Relaxed point defects in InCuMo2O8 (P-1)

Each is one defect in a periodic cell, named by the atoms that it adds and removes. Nearby atoms may have rearranged, and its site needn't be the most stable one. Unless it was free, the lattice is the bulk crystal's, which may come from another functional.

Mo in place of one In atom (Cu4In3Mo9O32, charge +3), loosely relaxed in r2SCAN:
48
Lattice="3.7041 -5.0253 7.4163 3.2942 5.1368 7.8252 -7.2886 -4.6938 6.356" pbc="T T T"
O -2.433 -1.708 2.989
Cu 1.646 2.557 3.906
Mo -4.284 -2.987 5.034
Mo 1.313 -3.142 5.603
O -0.126 1.192 5.67
O -5.642 -3.804 5.979
O 1.53 -1.489 6.123
O 0.092 -3.821 6.625
O 2.626 1.169 7.114
In 0.729 0.124 7.32
O -1.1 -0.885 7.673
Mo 3.294 5.135 7.823
O -6.458 -5.593 7.87
O -2.513 -3.302 8.105
O 3.167 -3.583 8.541
O 0.142 1.801 8.549
O -0.809 -5.847 8.573
Mo -2.323 -1.636 8.683
O 1.668 -0.965 8.973
Mo 3.197 -1.812 9.157
O -4.271 -6.489 9.818
Cu -2.699 -7.223 10.314
O -1.76 -1.587 10.371
O -4.124 -2.941 10.807
Cu -0.146 -2.297 10.797
O 3.829 -1.66 10.787
O 1.466 -3.01 11.229
Cu 2.417 2.649 11.281
O 3.99 1.918 11.777
Mo -3.491 -2.778 12.434
O -1.963 -3.621 12.63
Mo 2.03 -2.955 12.916
O 0.513 1.257 13.027
O -0.43 -6.387 13.053
O -3.464 -1 13.055
O 2.218 -1.288 13.493
O 6.162 1.006 13.725
O 0.806 -3.704 13.928
In -1.022 -4.713 14.285
O -2.92 -5.751 14.484
In 1.501 0.274 14.712
O -0.39 -0.762 14.967
O -1.816 -3.097 15.482
O 5.348 -0.781 15.621
O -0.168 -5.784 15.932
Mo -1.603 -1.441 15.998
Mo 3.992 -1.598 16.567
O 2.144 -2.877 18.612

Mo in place of one In atom (Cu4In3Mo9O32, charge +2, atomic moments summing to 0.9 μB), loosely relaxed in r2SCAN:
48
Lattice="3.7041 -5.0253 7.4163 3.2942 5.1368 7.8252 -7.2886 -4.6938 6.356" pbc="T T T"
O -2.434 -1.718 3.015
Cu 1.646 2.562 3.912
Mo -4.277 -2.985 5.012
Mo 1.304 -3.139 5.607
O -0.139 1.167 5.678
O -5.597 -3.79 5.944
O 1.515 -1.481 6.105
O 0.079 -3.805 6.632
O 2.627 1.131 7.098
In 0.739 0.129 7.346
O -1.1 -0.888 7.664
Mo 3.292 5.134 7.824
O -6.441 -5.597 7.85
O -2.52 -3.299 8.102
O -0.827 -5.849 8.566
O 3.164 -3.536 8.578
O 0.14 1.788 8.562
Mo -2.325 -1.632 8.677
O 1.648 -0.993 8.969
Mo 3.205 -1.808 9.179
O -4.278 -6.468 9.815
Cu -2.701 -7.201 10.294
O -1.75 -1.574 10.358
O -4.112 -2.939 10.775
Cu -0.147 -2.3 10.799
O 3.819 -1.656 10.825
O 1.456 -3.023 11.242
Cu 2.416 2.63 11.299
O 3.995 1.901 11.776
Mo -3.498 -2.78 12.421
O -1.941 -3.593 12.637
Mo 2.032 -2.961 12.923
O -0.431 -6.375 13.041
O -3.459 -1.051 13.017
O 0.531 1.261 13.031
O 2.228 -1.293 13.495
O 6.146 1.009 13.745
O 0.808 -3.701 13.94
In -1.031 -4.717 14.259
O -2.921 -5.716 14.505
In 1.5 0.273 14.709
O -0.376 -0.783 14.953
O -1.802 -3.108 15.504
O 5.302 -0.796 15.651
O -0.155 -5.761 15.924
Mo -1.595 -1.446 15.989
Mo 3.984 -1.6 16.587
O 2.146 -2.859 18.581

In in place of one O atom (Cu4In5Mo8O31, charge +1), loosely relaxed in r2SCAN:
48
Lattice="3.7041 -5.0253 7.4163 3.2942 5.1368 7.8252 -7.2886 -4.6938 6.356" pbc="T T T"
O 0.797 -1.05 1.713
O -2.406 -1.545 2.952
Mo -4.314 -2.909 5.205
Mo 1.236 -3.209 5.519
O 1.417 -1.514 5.946
O -0.126 1.232 6.002
O -5.54 -3.516 6.301
O 0.035 -3.881 6.612
O 2.69 1.321 6.89
In -1.814 -4.92 6.976
In 0.99 -0.01 7.487
O -1.053 -0.922 7.757
O -2.468 -3.302 8.18
O 2.725 -3.338 8.44
Mo -2.302 -1.63 8.739
Mo 3.162 -1.685 8.804
O 0.272 1.531 8.896
O -4.316 -6.668 9.807
O -1.605 -1.567 10.4
O 3.805 -1.474 10.439
O -4.065 -2.555 10.612
Cu -0.026 -2.354 10.907
Cu 2.418 2.676 11.148
In 1.305 0.093 11.177
O 1.494 -3.266 11.402
O 3.88 1.74 11.687
Mo -3.369 -2.638 12.264
O -1.867 -3.612 12.446
O -0.256 -6.253 13.01
O -3.114 -1.027 12.961
Mo 2.057 -2.981 13.059
O 0.481 1.228 13.138
O 2.141 -1.183 13.255
O 6.072 1.05 13.516
O -2.93 -5.773 14.066
O 0.812 -3.558 14.144
In -1.025 -4.66 14.172
O -0.427 -0.778 14.984
In 6.943 0.095 15.249
O -1.906 -3.183 15.396
O 5.143 -1.052 15.429
O -0.116 -5.73 15.869
Mo -1.658 -1.526 15.983
O 2.374 -1.015 16.287
Mo 3.985 -1.738 16.555
Cu -1.9 -6.802 17.414
Cu 0.535 -2.264 18.191
O 2.092 -2.958 18.792

In in place of one O atom (Cu4In5Mo8O31, charge +3), loosely relaxed in r2SCAN:
48
Lattice="3.7041 -5.0253 7.4163 3.2942 5.1368 7.8252 -7.2886 -4.6938 6.356" pbc="T T T"
In 0.017 0.002 0.16
O -2.459 -1.802 3.037
Mo -4.159 -3.009 5.077
Mo 1.22 -3.254 5.647
O -0.166 1.23 5.61
O -5.471 -3.583 6.11
O 1.596 -1.522 6.129
O 0.042 -3.866 6.767
O 2.75 0.913 6.809
In -1.835 -4.899 7.058
In 0.771 0.157 7.246
O -1.056 -0.92 7.371
O -6.372 -5.731 8.151
O -2.524 -3.237 8.161
Mo -2.228 -1.541 8.527
O 0.102 1.728 8.47
O 2.916 -3.237 8.559
O -0.944 -5.975 8.682
O 1.697 -0.698 9.033
Mo 2.503 -2.044 9.778
O -4.252 -6.749 9.859
O -1.469 -1.416 10.089
O 3.962 -1.511 10.551
O -4.076 -2.387 10.744
O 1.401 -2.774 11.178
Cu -0.527 -2.661 11.19
Cu 2.352 2.485 11.34
O 3.891 1.691 11.839
O -1.805 -3.566 12.328
Mo -3.423 -2.669 12.328
In -3.451 -6.134 12.816
O -0.203 -6.349 13.01
Mo 2.049 -2.893 12.98
O 0.603 1.16 13.128
O -3.252 -1.153 13.172
O 2.32 -1.29 13.57
O 6.091 1.08 13.667
O 0.828 -3.645 13.95
In -1.031 -4.722 14.121
O -0.376 -0.864 15.024
O -1.901 -3.222 15.342
O 5.12 -0.813 15.674
O -0.122 -5.645 15.861
Mo -1.61 -1.595 16.022
Mo 3.928 -1.687 16.615
Cu -1.518 -6.337 17.068
Cu 0.68 -2.19 18.194
O 2.219 -3.027 18.656

In in place of one O atom (Cu4In5Mo8O31, charge -1), loosely relaxed in r2SCAN:
48
Lattice="3.7041 -5.0253 7.4163 3.2942 5.1368 7.8252 -7.2886 -4.6938 6.356" pbc="T T T"
O -2.445 -1.719 2.919
Mo -4.29 -2.891 5.113
Mo 1.261 -3.12 5.438
O 1.423 -1.416 5.761
O -0.142 1.122 5.8
O -5.496 -3.558 6.194
O 0.027 -3.7 6.567
In -1.788 -4.802 6.891
O 2.734 1.286 6.974
In 3.639 -5.004 7.399
In 0.775 -0.067 7.43
O -1.375 -1.021 7.454
O -6.412 -5.669 8.014
O -2.683 -3.335 8.142
O -0.89 -5.664 8.62
O -0.24 1.87 8.61
O 2.887 -3.525 8.742
Mo -2.424 -1.657 8.663
Mo 3.56 -2.041 9.443
O -4.238 -6.495 9.795
Cu -5.543 -2.23 10.097
O -1.522 -1.44 10.207
In 1.423 -0.073 10.273
O -3.879 -2.756 10.637
Cu -0.067 -2.291 10.842
Cu 2.267 2.304 11.116
O 3.755 -1.873 11.242
O 1.372 -3.218 11.401
O 3.95 1.755 11.609
Mo -3.335 -2.693 12.348
O -1.796 -3.593 12.547
O -3.155 -1.02 12.912
O -0.37 -6.22 12.98
Mo 2.09 -2.964 13.021
O 0.533 1.347 13.082
O 2.245 -1.254 13.509
O 6.118 1.176 13.542
O 0.87 -3.622 14.109
In -0.998 -4.653 14.264
O -2.838 -5.677 14.709
O -0.376 -0.73 14.905
O -1.815 -3.086 15.435
O 5.135 -0.974 15.388
O -0.223 -5.707 15.983
Mo -1.586 -1.422 15.967
Mo 3.882 -1.543 16.513
Cu 0.569 -2.186 18.151
O 2.086 -2.974 18.709

In in place of one O atom (Cu4In5Mo8O31, charge -3), loosely relaxed in r2SCAN:
48
Lattice="3.7041 -5.0253 7.4163 3.2942 5.1368 7.8252 -7.2886 -4.6938 6.356" pbc="T T T"
O -2.392 -1.44 2.961
Cu -0.782 -2.166 3.305
Mo -4.253 -3.02 5.004
Mo 1.157 -3.102 5.498
O -0.112 1.132 5.63
O -5.517 -3.698 6.091
O 1.545 -1.473 6.063
O -0.188 -3.661 6.497
O 3.157 0.994 7.027
O -1.199 -0.964 7.507
In 0.764 0.178 7.506
In 3.21 5.05 7.853
O -2.666 -3.386 8.06
O -0.891 -5.674 8.548
Mo -2.378 -1.696 8.566
O -0.192 1.772 8.778
O 2.765 -3.815 8.871
O 1.378 -1.104 9.205
Mo 2.852 -2.115 9.448
O -4.017 -6.408 9.724
O -1.725 -1.533 10.22
O -4.104 -2.998 10.618
O 4.002 -1.429 10.633
Cu -0.227 -2.324 10.938
Cu -2.676 -6.68 11.041
O 1.444 -2.959 11.361
O 4.018 2.072 11.587
Mo -3.289 -2.697 12.185
O -1.604 -3.267 12.286
O -3.378 -1.024 12.773
O 0.415 0.953 12.853
Mo 2.1 -2.957 13.028
O 0.111 -6.592 13.152
In -3.313 -6.023 13.336
O 2.426 -1.284 13.543
O 5.894 1.045 13.63
O 0.897 -3.675 14.1
In -0.993 -4.733 14.17
In 1.397 0.237 14.629
O -0.375 -0.946 14.787
O 5.101 -1.159 15.41
O -1.693 -3.234 15.686
O -3.112 -0.684 15.829
O -0.197 -5.815 16.006
Mo -1.517 -1.531 16.011
Mo 3.844 -1.568 16.601
Cu -1.736 -6.959 17.39
O 2.168 -2.681 18.577

In in place of one Cu atom (Cu3In5Mo8O32, charge +2), loosely relaxed in r2SCAN:
48
Lattice="3.7041 -5.0253 7.4163 3.2942 5.1368 7.8252 -7.2886 -4.6938 6.356" pbc="T T T"
O -2.414 -1.797 2.845
Mo -4.227 -2.932 5.148
O 0.175 1.472 5.394
Mo 1.237 -3.076 5.517
O 2.795 -3.896 5.807
O 1.282 -1.35 5.964
O -5.433 -3.688 6.182
O 0.038 -3.803 6.56
In 0.636 0.171 7.213
O 2.651 1.135 7.152
O -1.317 -0.8 7.711
O -2.451 -3.326 8.217
O -0.078 1.748 8.357
O -0.87 -5.849 8.545
O 3.082 -3.422 8.741
Mo -2.402 -1.673 8.762
O 1.549 -0.945 8.832
Mo 3.109 -1.711 9.098
O -4.302 -6.391 9.925
Cu -2.717 -7.107 10.42
O -1.744 -1.582 10.393
O -4.039 -3.133 10.786
Cu -0.145 -2.301 10.791
O 3.742 -1.462 10.814
O 1.456 -3.015 11.193
Cu 2.415 2.539 11.173
O 3.997 1.815 11.668
Mo -3.403 -2.879 12.499
O -1.842 -3.641 12.766
Mo 2.114 -2.914 12.826
O -3.38 -1.165 12.844
O 0.566 1.257 13.044
O -0.213 -6.338 13.25
O 2.152 -1.26 13.37
O 1.028 -3.787 13.878
In -0.927 -4.756 14.383
O -2.941 -5.721 14.452
In 1.498 0.274 14.707
O -0.341 -0.78 15.031
In 6.993 0.107 15.237
O 5.132 -0.9 15.412
O -1.573 -3.237 15.635
O -3.099 -0.7 15.78
Mo -1.536 -1.511 16.077
O -0.464 -6.055 16.206
Mo 3.927 -1.653 16.448
In -1.933 -7.144 17.684
O 2.11 -2.774 18.753

In in place of one Mo atom (Cu4In5Mo7O32, charge -3), loosely relaxed in r2SCAN:
48
Lattice="3.7041 -5.0253 7.4163 3.2942 5.1368 7.8252 -7.2886 -4.6938 6.356" pbc="T T T"
O -2.372 -1.766 2.915
Cu -0.848 -2.466 3.615
Cu 1.491 2.357 3.99
Mo -4.16 -2.905 5.092
O -0.306 0.931 5.693
Mo 1.462 -3.094 5.972
O -5.314 -3.648 6.189
O 1.686 -1.372 6.291
O 0.07 -3.801 6.816
O 2.533 1.322 7.022
In 0.69 0.164 7.409
O -1.111 -1.057 7.553
O 2.513 -3.399 7.929
O -6.354 -5.616 8.019
O -2.678 -3.35 8.035
O -0.822 -5.772 8.581
O -0.19 1.769 8.568
Mo -2.315 -1.702 8.658
In 3.155 -1.804 9.141
O 1.471 -0.585 9.171
O -4.128 -6.437 9.759
O -1.549 -1.7 10.248
Cu 0.393 -1.716 10.239
O -4.066 -2.792 10.662
O 3.454 -2.313 11.126
O 0.994 -3.142 11.328
O 3.986 2.11 12.177
Mo -3.486 -2.718 12.358
O -2.014 -3.645 12.58
Mo 2.02 -2.965 12.753
O -3.202 -1.048 12.913
O 0.657 1.272 12.928
O -0.093 -6.289 13.021
O 2.238 -1.313 13.448
In -3.557 -9.648 13.738
O 0.809 -3.608 13.939
In -1.001 -4.712 14.284
O -2.612 -5.897 14.373
In 1.53 0.271 14.655
O -0.32 -0.802 14.852
O 5.186 -1.059 15.428
O -1.805 -3.102 15.558
O 0.003 -5.617 16.033
Mo -1.527 -1.412 15.979
Mo 3.935 -1.635 16.513
Cu 0.216 -2.532 18.584
O 2.058 -2.828 18.741
O -1.039 -3.634 19.649

In in place of one Mo atom (Cu4In5Mo7O32, charge -2, atomic moments summing to 1 μB), loosely relaxed in r2SCAN:
48
Lattice="3.7041 -5.0253 7.4163 3.2942 5.1368 7.8252 -7.2886 -4.6938 6.356" pbc="T T T"
O -2.375 -1.78 2.934
Cu -0.843 -2.456 3.638
Cu 1.511 2.42 3.997
O 0.691 -3.015 4.384
Mo -4.168 -2.912 5.093
O -0.243 0.997 5.727
Mo 1.458 -3.103 5.998
O -5.324 -3.645 6.193
O 1.687 -1.381 6.336
O 0.06 -3.796 6.844
O 2.549 1.286 7.019
In 0.713 0.148 7.45
O -1.156 -1.008 7.508
O -6.333 -5.614 8.045
O 2.496 -3.43 7.97
O -2.659 -3.308 8.069
O -0.818 -5.794 8.579
Mo -2.347 -1.64 8.614
O -0.173 1.735 8.586
In 3.158 -1.823 9.123
O 1.372 -0.735 9.218
O -4.106 -6.492 9.737
O -1.558 -1.532 10.212
Cu 0.293 -1.846 10.299
O -4.046 -2.716 10.654
O 3.504 -2.198 11.136
O 1.152 -3.178 11.232
Mo -3.483 -2.714 12.365
O -1.988 -3.618 12.517
Mo 2.075 -2.956 12.765
O -0.098 -6.299 13.037
O -3.193 -1.067 12.952
O 0.65 1.266 12.952
O 2.244 -1.318 13.45
In -3.56 -9.662 13.772
O 0.8 -3.616 13.828
In -1.051 -4.713 14.217
O -2.686 -5.867 14.296
In 1.531 0.281 14.68
O -0.306 -0.793 14.845
O 5.192 -1.089 15.449
O -1.805 -3.102 15.493
O -0.057 -5.611 15.966
Mo -1.515 -1.425 15.961
Mo 3.937 -1.657 16.532
Cu 0.197 -2.58 18.608
O 2.053 -2.829 18.74
O -1.047 -3.654 19.68
